Relaxed crystal structures

Ca2Bi2Se5 (P-3m1), relaxed in HSE06+D3:
{"group": "P-3m1", "cell": {"a": 4.11, "c": 16.207}, "sites": [["Ca", "2d", "1/3", "2/3", 0.1041], ["Bi", "2c", 0, 0, 0.3269], ["Se", "1a", 0, 0, 0], ["Se", "2d", "1/3", "2/3", 0.421], ["Se", "2d", "1/3", "2/3", 0.7923]]}

YBiSe3 (Pnma), relaxed in HSE06+D3:
{"group": "Pnma", "cell": {"a": 11.182, "b": 4.061, "c": 10.965}, "sites": [["Y", "4c", 0.489, 0.25, 0.1736], ["Bi", "4c", 0.6771, 0.75, 0.4671], ["Se", "4c", 0.6181, 0.75, 0.0597], ["Se", "4c", 0.7255, 0.25, 0.2968], ["Se", "4c", 0.4522, 0.75, 0.3634]]}

Bi4GeSe7 (P-3m1), relaxed in HSE06+D3:
{"group": "P-3m1", "cell": {"a": 4.058, "c": 22.094}, "sites": [["Bi", "2d", "1/3", "2/3", 0.1569], ["Bi", "2d", "1/3", "2/3", 0.4133], ["Ge", "1a", 0, 0, 0], ["Se", "1b", 0, 0, 0.5], ["Se", "2c", 0, 0, 0.2276], ["Se", "2d", "1/3", "2/3", 0.6576], ["Se", "2d", "1/3", "2/3", 0.931]]}

Sr3Bi2Se6 (R-3m), relaxed in HSE06+D3:
{"group": "R-3m", "cell": {"a": 4.238, "c": 60.106}, "sites": [["Sr", "3a", 0, 0, 0], ["Sr", "6c", 0, 0, 0.2728], ["Bi", "6c", 0, 0, 0.4552], ["Se", "6c", 0, 0, 0.0906], ["Se", "6c", 0, 0, 0.1872], ["Se", "6c", 0, 0, 0.3636]]}

Sr3Bi2Se6 (Cmcm), relaxed in HSE06+D3:
{"group": "Cmcm", "cell": {"a": 4.196, "b": 14.063, "c": 21.167}, "sites": [["Sr", "4c", 0, 0.3407, 0.25], ["Sr", "8f", 0, 0.8606, 0.0418], ["Bi", "8f", 0, 0.5887, 0.1357], ["Se", "8f", 0, 0.2249, 0.0945], ["Se", "4b", 0, 0.5, 0], ["Se", "4c", 0, 0.6842, 0.25], ["Se", "8f", 0, 0.9572, 0.1667]]}

Pb3Bi2Se6 (R-3m), relaxed in HSE06+D3:
{"group": "R-3m", "cell": {"a": 4.187, "c": 59.911}, "sites": [["Pb", "3a", 0, 0, 0], ["Pb", "6c", 0, 0, 0.2731], ["Bi", "6c", 0, 0, 0.4547], ["Se", "6c", 0, 0, 0.0902], ["Se", "6c", 0, 0, 0.1872], ["Se", "6c", 0, 0, 0.3634]]}
